Relaxed surfaces of Na5Au10Ga16 (P63/m)

Miller indices refer to the conventional cell with roughly a = 10.8 Å, c = 11.5 Å. A slab's termination, or an adsorbate's site, needn't be the most stable one. Unless it was free, the lattice is the bulk crystal's, which may come from another functional.

A (10-11) slab (40 Au, 64 Ga and 20 Na atoms), relaxed in r2SCAN with the first 49 atoms held:
124
Lattice="10.7092 0 0 5.3546 14.795 0 0 0 29.2847" pbc="T T F"
Ga 9.982 0.608 11.816
Ga 8.282 10.535 11.829
Ga 8.102 7.768 12.111
Au 1.827 0.11 12.436
Ga 1.056 2.664 12.416
Ga 7.533 4.524 12.552
Ga 3.069 4.409 12.696
Au 6.098 9.365 12.739
Na 5.355 12.359 12.692
Na 10.667 14.522 12.911
Au 5.355 3.167 13.232
Au 13.178 6.922 13.164
Ga 12.581 11.742 13.211
Ga 3.483 9.388 13.253
Au 13.595 14.208 13.301
Na 5.396 6.608 13.554
Au 9.965 11.765 13.726
Ga 7.64 1.926 13.769
Na 10.709 8.771 13.773
Ga 3.176 1.811 13.913
Ga 9.654 3.67 14.049
Au 8.882 6.225 14.029
Ga 7.961 13.362 14.353
Ga 11.436 5.727 14.649
Ga 7.782 10.595 14.636
Na 10.709 0.404 14.977
Au 1.285 3.202 15.174
Ga 5.248 9.765 15.233
Ga 14.184 12.573 15.334
Ga 7.533 8.032 15.374
Ga 3.069 7.917 15.518
Au 12.738 10.37 15.46
Ga 5.461 2.043 15.636
Ga 7.226 0.029 15.692
Na 3.683 4.838 15.753
Na 6.985 4.793 15.81
Au 5.996 12.224 15.767
Au 9.965 14.316 15.779
Au 8.681 2.395 16.178
Ga 10.709 11.841 16.243
Ga 9.654 6.753 16.529
Au 9.424 9.562 16.464
Ga 2.927 1.638 16.575
Au 5.355 7.658 16.845
Ga 7.782 13.678 17.116
Au 11.994 5.754 17.227
Ga 11.765 8.563 17.162
Ga 10.709 3.475 17.448
Au 12.738 12.921 17.513
Na 5.389 6.306 7.755
Ga 5.738 0.714 7.932
Ga 8.201 2.356 7.96
Na 12.856 10.765 8.025
Ga 3.429 3.538 8.082
Ga 12.774 5.764 8.127
Ga 13.173 14.036 8.281
Ga 8.827 14.44 8.353
Au 1.828 1.567 8.539
Au 10.192 5.657 8.464
Ga 11.171 8.113 8.464
Au 6.901 9.118 8.503
Na 9.145 11.012 8.501
Au 5.909 3.227 8.587
Ga 10.613 3.208 8.901
Au 3.052 8.049 8.997
Ga 15.04 12.511 9.147
Au 9.72 0.751 9.215
Ga 8.494 7.394 9.229
Ga 7.935 4.684 9.663
Ga 6.467 14.18 9.832
Au 10.816 13.605 9.872
Au 6.538 11.539 10.009
Au 1.995 4.047 10.344
Ga 5.102 9.19 10.253
Na 3.788 1.652 10.726
Au 6.177 6.758 10.664
Au 10.031 8.937 10.737
Na 7.08 1.469 10.794
Ga 5.33 4.299 10.836
Ga 3.521 6.239 10.764
Ga 13.154 13.241 10.949
Au 13.885 10.743 10.957
Ga 8.522 13.083 11.026
Ga 12.514 8.532 11.215
Ga 10.898 11.347 11.211
Au 9.426 3.168 11.325
Na 10.674 5.954 11.479
Au 4.67 3.116 17.906
Na 3.782 10.43 17.868
Ga 8.908 0.517 18.045
Au 0.837 0.969 18.02
Na 6.98 10.384 18.042
Ga 5.215 13.254 18.065
Au 8.71 4.962 18.236
Ga 7.595 7.293 18.156
Ga 7.239 2.835 18.4
Ga 5.643 5.446 18.439
Ga 3.208 7.29 18.408
Na 5.419 0.233 18.52
Au 9.432 12.225 18.492
Ga 9.963 9.748 19.085
Ga 2.832 4.785 19.161
Ga 2.707 2.183 19.489
Au 12.396 9.183 19.597
Ga 11.816 11.788 19.781
Ga 7.506 13.434 19.835
Au 11.3 3.606 19.989
Ga 13.862 13.377 20.02
Na 10.687 6.591 20.25
Au 8.147 8.469 20.33
Au 7.858 1.193 20.353
Au 5.5 11.909 20.36
Ga 8.84 3.639 20.65
Ga 7.448 5.956 20.71
Au 4.847 6.268 20.689
Au 3.706 0.362 20.886
Ga 14.082 10.67 20.929
Na 10.828 0.809 21.086
Na 5.468 3.152 21.101
Ga 7.912 10.924 21.065
Ga 3.033 7.881 21.267
Ga 9.795 12.575 21.3
Ga 11.497 14.519 21.496
Na 5.813 8.882 22.075

A (10-11) slab (40 Au, 64 Ga and 20 Na atoms), relaxed in r2SCAN with the first 57 atoms held:
124
Lattice="10.7092 0 0 5.3546 14.795 0 0 0 30.0924" pbc="T T F"
Ga 7.226 0.029 11.811
Ga 5.461 2.043 11.755
Na 3.683 4.838 11.872
Na 6.985 4.793 11.929
Au 5.996 12.224 11.886
Au 9.965 14.316 11.898
Au 8.681 2.395 12.297
Ga 10.709 11.841 12.362
Ga 9.654 6.753 12.648
Au 9.424 9.562 12.583
Ga 2.927 1.638 12.694
Au 5.355 7.658 12.964
Ga 7.782 13.678 13.235
Au 11.994 5.754 13.346
Ga 11.765 8.563 13.281
Ga 10.709 3.475 13.567
Au 12.738 12.921 13.632
Au 0.744 1 14.031
Au 4.713 3.092 14.043
Na 14.434 10.524 14
Ga 8.837 0.492 14.118
Na 7.027 10.478 14.056
Ga 5.248 13.273 14.174
Au 8.681 4.947 14.35
Ga 7.64 7.4 14.292
Ga 3.176 7.284 14.436
Ga 7.235 2.743 14.476
Ga 5.461 5.551 14.577
Au 9.424 12.114 14.636
Na 5.355 0.117 14.833
Ga 2.927 4.721 15.174
Ga 9.982 9.589 15.161
Ga 2.748 1.954 15.456
Au 12.537 9.091 15.78
Ga 11.765 11.646 15.761
Ga 7.533 13.506 15.897
Na 10.709 6.545 16.037
Ga 13.779 13.39 16.041
Au 11.453 3.552 16.084
Na 5.313 8.708 16.256
Au 7.823 1.108 16.509
Ga 8.837 3.575 16.598
Ga 7.226 5.928 16.556
Au 8.24 8.395 16.646
Au 5.355 12.149 16.577
Na 10.751 0.794 16.898
Na 5.355 2.957 17.118
Au 4.611 5.951 17.071
Ga 7.64 10.907 17.114
Ga 13.885 10.792 17.258
Au 3.527 0.411 17.374
Ga 9.654 12.652 17.394
Ga 13.316 7.548 17.698
Ga 2.427 4.782 17.981
Ga 11.436 14.708 17.994
Na 10.709 9.386 18.322
Au 11.994 12.184 18.519
Au 9.395 2.797 7.941
Ga 10.054 0.358 7.977
Ga 1.229 2.663 8.205
Ga 7.539 4.446 8.717
Ga 2.966 4.454 8.708
Na 5.296 12.204 8.673
Na 10.595 14.523 8.71
Au 1.751 0.157 8.839
Na 5.481 6.588 8.839
Ga 14.06 9.338 9
Ga 12.641 11.61 9.134
Au 2.582 6.877 9.405
Au 5.99 9.424 9.364
Au 13.568 14.097 9.434
Au 5.323 3.392 9.478
Na 10.708 8.738 9.616
Ga 7.592 1.847 9.799
Au 10.187 11.752 9.815
Ga 3.253 1.886 9.983
Au 8.827 6.132 10.248
Ga 9.69 3.68 10.341
Ga 8.043 13.192 10.378
Ga 11.451 5.666 10.668
Ga 7.956 10.598 10.663
Na 10.672 0.349 11.181
Au 1.323 3.134 11.259
Ga 7.464 8.043 11.307
Ga 14.171 12.494 11.391
Ga 3.084 7.927 11.641
Ga 4.916 9.904 11.552
Au 12.769 10.325 11.578
Ga 10.555 3.95 18.574
Ga 8.897 6.767 18.605
Ga 2.195 2.217 18.832
Ga 8.267 2.163 18.834
Au 7.415 4.64 18.857
Ga 7.184 9.049 19.035
Ga 5.341 10.941 18.952
Na 14.336 13.87 19.048
Au 11.379 6.353 19.109
Na 6.927 13.648 19.101
Au 4.537 8.441 19.276
Au 8.724 11.262 19.456
Au 4.23 3.771 19.695
Ga 5.416 6.07 19.834
Ga 4.306 1.112 19.964
Au 10.591 1.756 19.989
Ga 13.489 10.781 20.184
Ga 12.928 7.979 20.45
Au 11.763 14.529 20.618
Ga 6.408 2.806 20.67
Au 7.626 7.219 20.801
Ga 10.779 12.144 20.869
Au 4.828 12.11 21.182
Na 1.901 4.597 21.259
Ga 10.298 7.311 21.327
Au 8.878 13.781 21.298
Ga 1.982 1.008 21.44
Ga 8.325 1.346 21.488
Na 8.885 4.498 21.517
Au 11.322 9.718 21.528
Ga 8.685 9.526 21.631
Ga 7.322 11.768 21.711
Ga 15.879 14.63 21.872
Na 5.445 9.154 22.051
Ga 13.539 13.511 22.184
Ga 12.461 11.415 23.053

A (10-10) slab (40 Au, 64 Ga and 20 Na atoms), relaxed in r2SCAN:
124
Lattice="10.7092 0 0 0 11.5273 0 0 0 33.3688" pbc="T T F"
Au 10.491 5.843 7.834
Ga 4.374 5.075 7.889
Ga 4.794 7.756 7.981
Na 1.657 2.945 8.062
Na 8.789 3.003 8.149
Ga 4.695 2.576 8.216
Ga 8.033 6.307 8.211
Ga 2.245 6.428 8.265
Au 7.101 8.624 8.645
Ga 2.239 11.028 8.622
Na 10.484 8.747 8.698
Ga 8.156 10.957 8.71
Au 6.541 4.545 9.183
Au 6.614 1.361 9.34
Ga 10.589 0.44 9.561
Au 2.822 8.65 9.594
Au 3.283 1.342 10.114
Ga 0.267 4.941 10.144
Na 5.214 10.431 10.221
Au 3.012 4.579 10.267
Na 5.317 6.711 10.755
Ga 5.161 3.11 10.941
Au 10.033 2.714 10.985
Ga 8.357 4.862 10.977
Ga 8.375 0.719 11.15
Ga 7.908 8.641 11.053
Ga 1.861 6.815 11.192
Ga 1.837 10.613 11.214
Au 9.959 7.027 11.431
Au 9.991 10.138 11.518
Ga 1.785 2.757 11.747
Ga 3.512 8.724 12.31
Au 6.051 1.133 12.369
Au 6.278 4.621 12.706
Ga 3.436 0.824 12.776
Ga 3.545 4.759 12.839
Ga 8.154 2.797 12.895
Au 6.019 8.649 12.946
Ga 7.881 6.773 13.117
Ga 7.862 10.502 13.176
Ga 10.702 8.549 13.528
Na 10.669 0.959 13.568
Na 10.696 4.724 13.558
Au 2.126 7.013 13.814
Au 1.989 10.256 13.85
Ga 5.293 10.863 14.12
Ga 5.145 6.514 14.162
Au 2.446 2.832 14.32
Na 5.394 2.728 14.775
Ga 7.493 5.06 15.224
Au 9.413 6.954 15.212
Au 9.484 10.191 15.224
Ga 7.581 0.547 15.319
Au 8.848 2.814 15.379
Ga 3.065 0.571 15.498
Ga 3.06 5.098 15.47
Na 3.703 8.703 15.698
Na 7.03 8.617 15.784
Ga 0.655 2.811 16.146
Ga 1.07 6.63 16.301
Ga 1.087 10.564 16.386
Au 5.353 5.758 16.685
Au 5.357 11.521 16.684
Ga 9.622 4.8 16.983
Ga 9.639 0.867 17.068
Ga 10.054 8.575 17.223
Na 3.679 2.853 17.585
Na 7.006 2.939 17.671
Ga 7.644 6.335 17.871
Ga 7.65 10.862 17.899
Ga 3.128 6.31 18.05
Au 1.861 8.577 17.989
Au 1.225 4.427 18.145
Ga 3.216 10.823 18.144
Au 1.296 1.19 18.157
Na 5.315 8.491 18.594
Au 8.263 8.595 19.049
Ga 5.564 0.751 19.207
Ga 5.416 5.099 19.248
Au 8.72 4.493 19.519
Au 8.583 1.25 19.555
Ga 0.007 2.785 19.84
Na 0.04 6.722 19.801
Na 0.014 10.487 19.811
Ga 2.847 4.738 20.193
Ga 2.828 1.009 20.252
Au 4.69 2.885 20.423
Ga 2.555 8.56 20.474
Ga 7.164 10.523 20.53
Ga 7.273 6.588 20.592
Au 4.431 10.385 20.663
Au 4.658 6.896 21
Ga 7.197 2.961 21.059
Ga 8.924 8.52 21.622
Au 0.75 1.264 21.937
Au 0.718 4.374 21.851
Ga 8.849 1.051 22.177
Ga 8.872 4.849 22.155
Ga 2.334 6.483 22.219
Ga 2.802 2.878 22.316
Au 0.676 8.478 22.384
Ga 5.548 8.874 22.428
Ga 2.352 10.625 22.391
Na 5.393 0.947 22.614
Na 5.495 4.668 23.148
Au 7.698 10.343 23.102
Ga 10.442 10.705 23.224
Au 7.426 7.106 23.255
Au 7.887 2.887 23.775
Ga 0.12 6.203 23.808
Au 4.095 7.125 24.029
Au 4.168 10.309 24.186
Au 3.608 2.861 24.724
Na 0.225 2.983 24.671
Ga 2.553 5.193 24.659
Ga 8.47 5.265 24.747
Ga 8.464 0.664 25.104
Ga 2.676 0.544 25.158
Ga 6.014 8.34 25.152
Na 1.92 8.767 25.22
Na 9.052 8.709 25.307
Ga 5.915 1.993 25.388
Au 0.218 0.08 25.535
Ga 6.335 10.838 25.48

A (0001) slab (20 Au, 32 Ga and 10 Na atoms), relaxed in r2SCAN with the first 21 atoms held:
62
Lattice="10.7092 0 0 -5.3546 9.2744 0 0 0 24.7096" pbc="T T F"
Ga 6.081 0.501 11.536
Au 3.527 1.296 11.536
Na 0.042 1.907 11.536
Au 7.823 2.407 11.536
Ga 2.748 3.757 11.536
Ga 7.235 5.016 11.536
Au 4.713 5.572 11.536
Ga 0 6.183 11.536
Na -3.724 8.285 11.536
Na 3.683 8.357 11.536
Au 0.744 4.27 13.174
Au -2.029 6.495 13.174
Au 1.285 7.784 13.174
Na 5.355 3.091 13.359
Ga -1.872 3.883 13.514
Ga 2.927 5.712 13.514
Ga -1.056 8.954 13.514
Ga 8.424 1.196 13.787
Ga 2.179 1.381 13.787
Ga 5.461 6.697 13.787
Au 0 0 14.418
Na 0 6.183 7.43
Ga 6.474 0.284 7.665
Au 4.359 1.716 7.72
Au 7.044 2.917 7.72
Ga 2.363 3.526 7.665
Au 4.661 4.642 7.72
Ga 7.226 5.465 7.665
Ga 0.055 2.514 7.979
Ga -3.205 7.97 7.979
Ga 3.15 8.065 7.979
Au 0 0 8.805
Ga 2.235 1.317 9.215
Ga 8.451 1.277 9.215
Ga 5.378 6.681 9.215
Ga -1.8 3.859 9.47
Ga 2.913 5.786 9.47
Ga -1.113 8.904 9.47
Au 0.778 4.355 9.862
Au -1.972 6.424 9.862
Au 1.194 7.77 9.862
Na 5.355 3.091 10.028
Ga -0.184 2.522 15.066
Ga 3.263 7.854 15.066
Ga -3.079 8.173 15.066
Ga 6.516 0.427 15.439
Ga 2.466 3.418 15.439
Ga 7.082 5.429 15.439
Na 0 6.183 15.407
Au 4.069 1.245 15.705
Au 7.597 2.901 15.705
Au 4.398 5.129 15.705
Ga 5.355 3.091 17
Au 0.532 3.753 17.16
Au -2.37 6.937 17.16
Au 1.838 7.859 17.16
Ga -1.889 4.46 17.543
Ga 2.436 5.408 17.543
Ga -0.547 8.68 17.543
Na 1.977 1.083 17.65
Na 8.783 1.171 17.65
Na 5.304 7.021 17.65

A (11-20) slab (40 Au, 64 Ga and 20 Na atoms), relaxed in r2SCAN with the first 46 atoms held:
124
Lattice="11.5273 0 0 0 18.5488 0 0 0 25.7422" pbc="T T F"
Au 1.244 2.779 10.842
Au 4.519 2.779 10.842
Ga 8.645 5.016 10.991
Ga 0.903 5.391 10.999
Ga 4.86 5.391 10.999
Au 2.882 17.253 11.044
Na 8.645 8.285 11.241
Na 2.882 10.191 11.199
Au 7.008 17.058 11.586
Au 10.283 17.058 11.586
Ga 0.903 0.321 11.815
Ga 4.86 0.321 11.815
Ga 8.645 0.501 12.144
Au 7.008 13.544 12.127
Au 10.283 13.544 12.127
Au 2.882 12.977 12.23
Ga 6.394 6.697 12.765
Ga 10.897 6.697 12.765
Na 8.645 11.181 12.829
Ga 2.882 3.091 12.871
Na 6.823 3.091 12.871
Na 10.468 3.091 12.871
Na 2.882 7.368 12.913
Au 0 9.274 12.871
Au 5.764 9.274 12.871
Na 1.059 15.457 12.871
Na 4.705 15.457 12.871
Ga 8.645 15.457 12.871
Ga 0.631 11.852 12.978
Ga 5.133 11.852 12.978
Au 8.645 5.572 13.513
Au 1.244 5.005 13.615
Au 4.519 5.005 13.615
Ga 2.882 18.048 13.598
Ga 6.667 18.228 13.927
Ga 10.624 18.228 13.927
Au 1.244 1.491 14.156
Au 4.519 1.491 14.156
Na 8.645 8.357 14.543
Na 2.882 10.264 14.501
Au 8.645 1.296 14.698
Ga 6.667 13.158 14.743
Ga 10.624 13.158 14.743
Ga 2.882 13.533 14.751
Au 7.008 15.77 14.9
Au 10.283 15.77 14.9
Na 2.938 16.266 7.055
Ga 6.644 15.807 7.167
Na 6.788 12.372 7.533
Ga 3.477 12.542 7.476
Ga 11.233 15.594 7.46
Na 10.591 12.231 7.559
Au 5.958 18.16 7.855
Au 1.46 13.945 8.19
Au 8.841 14.919 8.165
Ga 9.144 8.25 8.364
Ga 2.694 8.755 8.425
Ga 6.66 8.948 8.365
Au 4.807 14.504 8.444
Au 4.605 10.506 8.61
Au 1.628 11.059 8.769
Na 8.797 17.872 8.782
Na 3.008 1.014 9
Ga 2.872 4.262 9.318
Ga 10.713 3.79 9.43
Ga 6.633 3.954 9.391
Au 10.305 6.364 9.532
Au 7.046 6.546 9.508
Au 8.676 10.584 9.472
Ga 0.595 17.322 9.479
Ga 6.35 1.343 9.669
Ga 10.934 1.19 9.798
Ga 5.05 16.876 9.815
Au 2.887 6.808 10.036
Ga 6.934 15.021 9.978
Ga 10.708 15.05 10.016
Ga 8.715 13.042 10.067
Ga 11.107 10.414 10.313
Ga 2.835 14.792 10.253
Au 8.642 2.364 10.36
Ga 0.564 8.03 10.396
Ga 5.14 8.079 10.494
Ga 4.883 12.821 10.453
Ga 0.817 12.895 10.521
Ga 6.337 10.627 10.638
Ga 0.574 7.922 15.104
Ga 6.581 5.654 15.221
Ga 10.904 10.47 15.249
Ga 10.647 5.728 15.29
Ga 6.328 10.519 15.346
Ga 5.344 8.135 15.429
Au 2.879 16.184 15.383
Ga 8.599 3.757 15.489
Ga 4.945 3.498 15.726
Ga 2.951 5.507 15.675
Au 8.651 11.741 15.706
Ga 1.17 3.528 15.764
Ga 10.814 1.673 15.928
Ga 5.17 17.359 15.944
Ga 0.587 17.205 16.073
Au 1.283 12.003 16.234
Au 4.542 12.185 16.21
Ga 6.358 1.227 16.263
Au 2.912 7.965 16.27
Ga 4.95 14.759 16.312
Ga 8.636 14.287 16.424
Ga 0.87 14.595 16.351
Na 8.772 17.535 16.742
Na 3.033 0.677 16.96
Au 7.392 7.49 16.973
Au 10.368 8.043 17.132
Au 10.571 4.045 17.298
Ga 8.458 9.794 17.317
Ga 0.896 9.601 17.377
Ga 3.38 10.299 17.378
Au 3.077 3.629 17.578
Au 7.224 4.604 17.552
Au 0.194 0.388 17.887
Na 1.025 6.177 18.21
Na 4.827 6.318 18.183
Ga 5.469 2.955 18.282
Ga 9.241 6.007 18.266
Ga 0.88 2.741 18.575
Na 8.702 2.283 18.687

A (0001) slab (40 Au, 64 Ga and 20 Na atoms), relaxed in r2SCAN:
124
Lattice="10.7092 0 0 0 18.5488 0 0 0 26.3473" pbc="T T F"
Ga 8.174 12.896 7.328
Ga 1.801 14.167 7.334
Ga 0.726 9.738 7.443
Na 5.294 10.752 7.442
Na 1.904 17.761 7.42
Au 10.027 14.677 7.631
Na 8.878 17.657 7.628
Au 8.962 10.479 7.671
Au 2.304 11.668 7.706
Ga 5.338 15.29 7.834
Ga 9.656 8.141 8.506
Na 5.588 3.395 9.075
Ga 8.966 4.001 9.085
Au 6.206 13.153 9.069
Au 3.078 15.694 9.077
Au 1.401 7.85 9.234
Au 6.558 17.095 9.231
Au 0.806 4.742 9.265
Ga 3.14 5.765 9.272
Au 8.098 6.358 9.254
Ga 3.622 13.156 9.262
Ga 8.08 14.996 9.267
Na 10.644 12.309 9.407
Ga 4.292 18.228 9.37
Ga 0.253 16.108 9.544
Ga 2.363 1.324 9.649
Ga 5.48 6.771 9.563
Ga 3.038 10.109 9.607
Ga 8.54 1.549 9.65
Ga 7.401 10.713 9.669
Au 0.031 0.114 10.228
Au 5.371 9.24 10.556
Ga 0.055 2.699 10.701
Ga 8.658 17.187 10.89
Ga 2.317 17.399 10.943
Ga 7.81 8.325 10.977
Ga 6.491 0.36 11.093
Ga 2.497 3.593 11.055
Ga 3.275 7.732 11.101
Ga 5.05 11.81 11.104
Ga 1.049 9.674 11.338
Ga 7.78 12.796 11.314
Ga 1.753 14.649 11.287
Na 5.286 15.351 11.331
Ga 7.098 5.354 11.391
Na 10.573 6.389 11.387
Au 2.223 12.055 11.419
Au 9.8 14.505 11.355
Au 4.295 1.737 11.503
Au 9.307 10.59 11.48
Au 7.197 2.781 11.631
Au 4.586 4.987 11.62
Ga 10.657 12.459 12.822
Na 1.719 1.004 12.988
Na 9.113 1.006 12.997
Ga 4.638 18.119 13.001
Au 0.623 3.723 13.073
Ga 8.827 4.245 13.07
Ga 2.542 5.537 13.137
Na 0.006 16.694 13.137
Au 7.186 17.286 13.094
Au 8.231 6.921 13.183
Na 5.361 7.42 13.21
Ga 7.897 14.811 13.211
Au 2.876 16.196 13.165
Au 1.831 8.011 13.253
Ga 9.993 8.844 13.347
Au 5.977 12.998 13.275
Ga 3.472 13.52 13.277
Na 3.758 10.28 13.351
Na 7.073 10.278 13.36
Ga 5.303 3.185 13.525
Au 1.842 12.055 14.716
Au 9.941 14.262 14.728
Au 9.65 11.012 14.844
Au 3.953 1.316 14.867
Au 7.578 2.781 14.928
Ga 6.403 0.399 15.009
Ga 2.425 3.522 15.033
Au 4.445 5.231 14.993
Na 10.64 6.077 15.016
Ga 1.743 14.628 14.956
Na 5.218 15.664 14.96
Ga 7.108 5.375 15.061
Ga 10.404 2.536 15.244
Ga 8.63 17.007 15.246
Ga 1.136 9.635 15.254
Ga 7.852 12.868 15.292
Ga 7.672 8.125 15.405
Ga 2.456 17.6 15.37
Ga 3.304 7.912 15.457
Ga 5.41 11.973 15.646
Au 0.016 18.515 15.791
Au 5.385 9.388 16.119
Ga 8.393 0.835 16.74
Ga 2.046 1.438 16.678
Ga 7.718 10.599 16.698
Ga 3.185 10.823 16.697
Ga 5.607 6.834 16.803
Ga 0.126 16.046 16.784
Na 5.289 3.035 16.94
Ga 9.646 8.954 16.977
Ga 8.976 3.882 17.085
Ga 2.725 5.722 17.08
Au 1.204 7.821 17.116
Au 6.16 14.016 17.082
Ga 8.495 15.039 17.075
Au 2.743 15.633 17.093
Au 6.755 17.125 17.113
Au 0.851 3.878 17.278
Au 8.432 6.419 17.27
Na 0.234 12.669 17.273
Ga 3.612 13.275 17.262
Ga 4.301 17.416 17.841
Ga 10.693 6.015 18.514
Au 7.658 2.393 18.642
Au 3.607 1.205 18.677
Au 4.672 5.403 18.716
Na 3.523 8.383 18.72
Ga 6.08 0.463 18.904
Na 10.649 1.477 18.905
Na 7.259 8.487 18.927
Ga 2.819 3.622 19.019
Ga 7.156 4.893 19.013
